Relaxed structures: SrNi4Ga2

Films of SrNi4Ga2 with (101) faces were cut to different thicknesses. Each has the bulk's composition, and bare surfaces. Indices refer to the conventional cell of the ordered crystal (I4/mcm). The in-plane lattice was held at the bulk's, and all atoms relaxed.

SrNi4Ga2 (I4/mcm), relaxed in PBEsol:
{"group": "I4/mcm", "cell": {"a": 7.47, "c": 7.358}, "sites": [["Ga", "8h", 0.1572, 0.3428, 0], ["Ni", "16l", 0.1386, 0.3614, 0.3377], ["Sr", "4a", 0, 0, 0.25]]}

SrNi4Ga2 (I4/mcm), relaxed in r2SCAN+rVV10:
{"group": "I4/mcm", "cell": {"a": 7.491, "c": 7.351}, "sites": [["Ga", "8h", 0.1581, 0.3419, 0], ["Ni", "16l", 0.1372, 0.3628, 0.3386], ["Sr", "4a", 0, 0, 0.25]]}

The (101) surface of SrNi4Ga2 (I4/mcm), 5.2 Å film, relaxed in r2SCAN:
14
Lattice="6.4736 0.0084 0 -2.1064 6.1214 0 0 0 17.9938" pbc="T T F"
Ni 4.915 1.021 6.783
Sr 1.165 4.174 7.038
Ga 4.223 5.324 7.446
Ga 2.73 1.38 7.74
Ni 4.58 2.962 8.131
Ni 0.308 1.527 8.221
Ni 4.65 0.487 8.996
Ni -0.413 5.736 8.997
Ni 3.929 4.696 9.773
Ni -0.343 3.261 9.862
Ga 1.507 4.843 10.254
Ga 0.014 0.898 10.548
Sr 3.072 2.049 10.956
Ni -0.678 5.202 11.211

The (101) surface of SrNi4Ga2 (I4/mcm), 5.2 Å film, relaxed in PBEsol:
14
Lattice="6.4371 0 0 -2.1025 6.0841 0 0 0 17.9938" pbc="T T F"
Ni 4.881 1.005 6.772
Sr 1.155 4.154 7.077
Ga 4.192 5.286 7.454
Ga 2.701 1.38 7.735
Ni 4.555 2.937 8.125
Ni 0.296 1.528 8.216
Ni 4.61 0.479 8.992
Ni -0.405 5.697 9.002
Ni 3.909 4.649 9.778
Ni -0.35 3.24 9.868
Ga 1.504 4.797 10.259
Ga 0.013 0.891 10.54
Sr 3.05 2.022 10.917
Ni -0.676 5.171 11.222

The (101) surface of SrNi4Ga2 (I4/mcm), 5.2 Å film, relaxed in r2SCAN+rVV10:
14
Lattice="6.4476 0.0055 0 -2.1007 6.0958 0 0 0 17.9938" pbc="T T F"
Ni 4.896 1.022 6.779
Sr 1.15 4.162 7.03
Ga 4.206 5.304 7.447
Ga 2.714 1.383 7.744
Ni 4.563 2.953 8.13
Ni 0.305 1.524 8.224
Ni 4.625 0.482 8.991
Ni -0.408 5.712 9.003
Ni 3.912 4.67 9.77
Ni -0.346 3.241 9.864
Ga 1.503 4.811 10.25
Ga 0.011 0.89 10.547
Sr 3.067 2.032 10.964
Ni -0.679 5.172 11.215

The (101) surface of SrNi4Ga2 (I4/mcm), 7.9 Å film, relaxed in r2SCAN:
21
Lattice="6.4736 0.0084 0 -2.1064 6.1214 0 0 0 20.6148" pbc="T T F"
Ni 5.135 0.219 6.773
Sr 0.959 3.917 7.061
Ga 2.996 1.106 7.306
Ni 0.653 1.004 7.53
Ni 4.99 2.308 8.003
Ga 4.254 4.708 8.15
Ni 2.292 6.023 8.925
Ni -0.28 5.98 9.135
Ga -0.137 1.401 9.795
Ni -0.77 3.809 9.944
Sr 3.141 2.312 10.307
Ni 3.727 5.226 10.671
Ga 1.245 5.037 10.82
Ni 1.252 0.268 11.479
Ni 0.452 2.713 11.69
Ga 5.042 4.146 12.464
Ni 2.533 4.058 12.611
Ni 0.611 5.654 13.085
Ga 2.049 1.781 13.309
Sr 5.371 0.774 13.554
Ni 0.511 3.513 13.842

The (101) surface of SrNi4Ga2 (I4/mcm), 7.9 Å film, relaxed in PBEsol:
21
Lattice="6.4371 0 0 -2.1025 6.0841 0 0 0 20.6148" pbc="T T F"
Ni 5.07 0.21 6.76
Sr 0.935 3.908 7.121
Ga 2.952 1.123 7.316
Ni 0.616 1.01 7.535
Ni 4.949 2.295 8.008
Ga 4.209 4.677 8.153
Ni 2.268 6.001 8.926
Ni -0.291 5.954 9.138
Ga -0.143 1.393 9.806
Ni -0.773 3.782 9.939
Sr 3.121 2.294 10.307
Ni 3.697 5.183 10.676
Ga 1.233 4.998 10.809
Ni 1.258 0.265 11.477
Ni 0.467 2.699 11.689
Ga 5.019 4.1 12.462
Ni 2.525 4.022 12.607
Ni 0.624 5.591 13.079
Ga 2.07 1.751 13.299
Sr 5.361 0.755 13.493
Ni 0.515 3.455 13.855

The (101) surface of SrNi4Ga2 (I4/mcm), 7.9 Å film, relaxed in r2SCAN+rVV10:
21
Lattice="6.4476 0.0055 0 -2.1007 6.0958 0 0 0 20.6148" pbc="T T F"
Ni 5.103 0.218 6.765
Sr 0.948 3.904 7.066
Ga 2.973 1.11 7.31
Ni 0.637 0.999 7.54
Ni 4.963 2.301 8.007
Ga 4.229 4.684 8.151
Ni 2.283 6.003 8.922
Ni -0.283 5.958 9.139
Ga -0.139 1.399 9.801
Ni -0.767 3.794 9.945
Sr 3.128 2.301 10.307
Ni 3.71 5.203 10.67
Ga 1.242 5.014 10.814
Ni 1.251 0.266 11.475
Ni 0.455 2.706 11.693
Ga 5.021 4.12 12.464
Ni 2.528 4.036 12.608
Ni 0.61 5.617 13.075
Ga 2.053 1.766 13.305
Sr 5.354 0.764 13.549
Ni 0.514 3.487 13.85

The (101) surface of SrNi4Ga2 (I4/mcm), 10.5 Å film, relaxed in r2SCAN:
28
Lattice="6.4736 0.0084 0 -2.1064 6.1214 0 0 0 23.2359" pbc="T T F"
Ni 5.194 0.294 6.784
Sr 1.021 3.995 7.016
Ga 3.044 1.168 7.291
Ni 0.706 1.085 7.558
Ni 5.046 2.375 8.003
Ga 4.33 4.778 8.118
Ni 2.338 6.125 8.938
Ni -0.215 6.018 9.128
Ga -0.058 1.474 9.832
Ni -0.682 3.838 9.933
Sr 3.115 2.438 10.24
Ni 3.844 5.277 10.567
Ga 1.307 5.127 10.852
Ni 1.421 0.319 11.488
Ni 0.567 2.885 11.748
Ga -1.425 4.199 12.384
Ni 2.511 4.057 12.669
Sr 5.347 0.775 12.996
Ni 0.564 5.487 13.303
Ga 2.046 1.731 13.404
Ni 0.097 3.308 14.108
Ni 4.017 3.209 14.298
Ga 2.025 4.557 15.118
Ni 3.415 0.838 15.232
Ni 1.282 2.12 15.678
Ga 5.418 2.045 15.945
Sr -1.139 5.331 16.219
Ni 3.268 2.919 16.452

The (101) surface of SrNi4Ga2 (I4/mcm), 10.5 Å film, relaxed in PBEsol:
28
Lattice="6.4371 0 0 -2.1025 6.0841 0 0 0 23.2359" pbc="T T F"
Ni 5.119 0.281 6.78
Sr 0.986 3.985 7.085
Ga 2.99 1.183 7.308
Ni 0.661 1.091 7.563
Ni 4.994 2.362 8.011
Ga 4.271 4.747 8.129
Ni 4.403 0.015 8.947
Ni -0.239 5.992 9.137
Ga -0.074 1.463 9.84
Ni -0.695 3.812 9.933
Sr 3.091 2.418 10.25
Ni 3.8 5.232 10.581
Ga 1.283 5.093 10.855
Ni 1.405 0.33 11.491
Ni 0.567 2.851 11.745
Ga -1.413 4.172 12.381
Ni 2.507 4.033 12.655
Sr 5.319 0.763 12.985
Ni 0.565 5.453 13.303
Ga 2.047 1.718 13.396
Ni 0.11 3.273 14.098
Ni 4.007 3.166 14.289
Ga 2.037 4.517 15.107
Ni 3.416 0.819 15.225
Ni 1.312 2.09 15.673
Ga 5.419 1.998 15.927
Sr -1.116 5.279 16.151
Ni 3.291 2.9 16.456

The (101) surface of SrNi4Ga2 (I4/mcm), 10.5 Å film, relaxed in r2SCAN+rVV10:
28
Lattice="6.4476 0.0055 0 -2.1007 6.0958 0 0 0 23.2359" pbc="T T F"
Ni 5.162 0.293 6.783
Sr 1.007 3.983 7.023
Ga 3.021 1.175 7.299
Ni 0.69 1.084 7.572
Ni 5.018 2.37 8.012
Ga 4.301 4.756 8.122
Ni 4.426 0.01 8.94
Ni -0.22 5.996 9.134
Ga -0.064 1.47 9.841
Ni -0.682 3.826 9.937
Sr 3.099 2.426 10.246
Ni 3.822 5.253 10.57
Ga 1.302 5.106 10.852
Ni 1.416 0.317 11.487
Ni 0.563 2.873 11.749
Ga -1.424 4.179 12.384
Ni 2.503 4.038 12.666
Sr 5.327 0.769 12.99
Ni 0.56 5.459 13.299
Ga 2.043 1.719 13.395
Ni 0.097 3.289 14.101
Ni 4.001 3.185 14.296
Ga 2.025 4.535 15.114
Ni 3.408 0.825 15.223
Ni 1.288 2.106 15.663
Ga 5.405 2.02 15.937
Sr -1.129 5.302 16.213
Ni 3.265 2.902 16.453

The (101) surface of SrNi4Ga2 (I4/mcm), 13.1 Å film, relaxed in r2SCAN:
35
Lattice="6.4736 0.0084 0 -2.1064 6.1214 0 0 0 25.8569" pbc="T T F"
Ni 5.159 0.228 6.764
Sr 0.993 3.93 7.012
Ga 3.011 1.094 7.29
Ni 0.672 1.012 7.557
Ni 5.011 2.317 7.985
Ga 4.306 4.717 8.096
Ni 2.33 6.079 8.934
Ni -0.252 5.961 9.149
Ga -0.084 1.431 9.821
Ni -0.709 3.774 9.925
Sr 3.078 2.393 10.208
Ni 3.854 5.226 10.556
Ga 1.294 5.073 10.824
Ni 1.377 0.303 11.506
Ni 0.571 2.861 11.738
Ga 5.035 4.151 12.415
Ni 2.547 4.004 12.649
Sr 5.244 0.793 12.928
Ni 0.579 5.406 13.208
Ga 2.012 1.684 13.442
Ni 0.145 3.165 14.118
Ni 3.937 3.1 14.351
Ga 1.999 4.57 15.033
Ni 3.414 0.919 15.301
Sr -1.116 5.382 15.649
Ni 1.425 2.254 15.931
Ga 5.48 2.087 16.036
Ni 3.343 3.4 16.708
Ni 2.611 5.878 16.923
Ga 2.785 1.18 17.761
Ni 0.286 1.062 17.872
Ni 4.837 2.665 18.299
Ga 4.151 4.902 18.566
Sr 1.017 3.913 18.845
Ni 4.737 0.528 19.093

The (101) surface of SrNi4Ga2 (I4/mcm), 13.1 Å film, relaxed in PBEsol:
35
Lattice="6.4371 0 0 -2.1025 6.0841 0 0 0 25.8569" pbc="T T F"
Ni 5.081 0.227 6.763
Sr 0.956 3.929 7.086
Ga 2.953 1.117 7.313
Ni 0.622 1.027 7.571
Ni 4.956 2.313 7.999
Ga 4.244 4.696 8.113
Ni 2.289 6.061 8.944
Ni -0.277 5.944 9.162
Ga -0.102 1.428 9.838
Ni -0.724 3.756 9.93
Sr 3.05 2.379 10.225
Ni 3.803 5.189 10.573
Ga 1.267 5.046 10.83
Ni 1.359 0.318 11.514
Ni 0.566 2.835 11.743
Ga 5.006 4.124 12.41
Ni 2.536 3.985 12.64
Sr 5.214 0.782 12.928
Ni 0.576 5.382 13.217
Ga 2.003 1.677 13.447
Ni 0.133 3.144 14.114
Ni 3.932 3.072 14.342
Ga 1.994 4.528 15.027
Ni 3.403 0.888 15.283
Sr -1.11 5.343 15.632
Ni 1.425 2.225 15.927
Ga 5.458 2.052 16.019
Ni 3.347 3.362 16.695
Ni 2.619 5.826 16.913
Ga 2.792 1.144 17.744
Ni 0.308 1.039 17.858
Ni 4.842 2.606 18.286
Ga 4.167 4.839 18.544
Sr 1.039 3.87 18.77
Ni 4.733 0.475 19.094

The (101) surface of SrNi4Ga2 (I4/mcm), 13.1 Å film, relaxed in r2SCAN+rVV10:
35
Lattice="6.4476 0.0055 0 -2.1007 6.0958 0 0 0 25.8569" pbc="T T F"
Ni 5.122 0.229 6.766
Sr 0.978 3.918 7.026
Ga 2.984 1.101 7.304
Ni 0.651 1.011 7.576
Ni 4.98 2.312 7.999
Ga 4.275 4.697 8.107
Ni 2.315 6.061 8.939
Ni -0.259 5.942 9.16
Ga -0.091 1.43 9.834
Ni -0.711 3.763 9.936
Sr 3.063 2.382 10.222
Ni 3.828 5.205 10.563
Ga 1.286 5.054 10.827
Ni 1.37 0.304 11.51
Ni 0.567 2.849 11.743
Ga 5.012 4.133 12.415
Ni 2.537 3.988 12.649
Sr 5.223 0.788 12.928
Ni 0.576 5.385 13.207
Ga 2.005 1.675 13.442
Ni 0.143 3.151 14.114
Ni 3.923 3.084 14.347
Ga 1.992 4.55 15.03
Ni 3.405 0.907 15.294
Sr -1.114 5.357 15.635
Ni 1.424 2.241 15.921
Ga 5.464 2.071 16.023
Ni 3.336 3.381 16.697
Ni 2.608 5.852 16.918
Ga 2.779 1.163 17.75
Ni 0.295 1.05 17.858
Ni 4.826 2.636 18.281
Ga 4.149 4.87 18.553
Sr 1.019 3.889 18.83
Ni 4.727 0.511 19.091
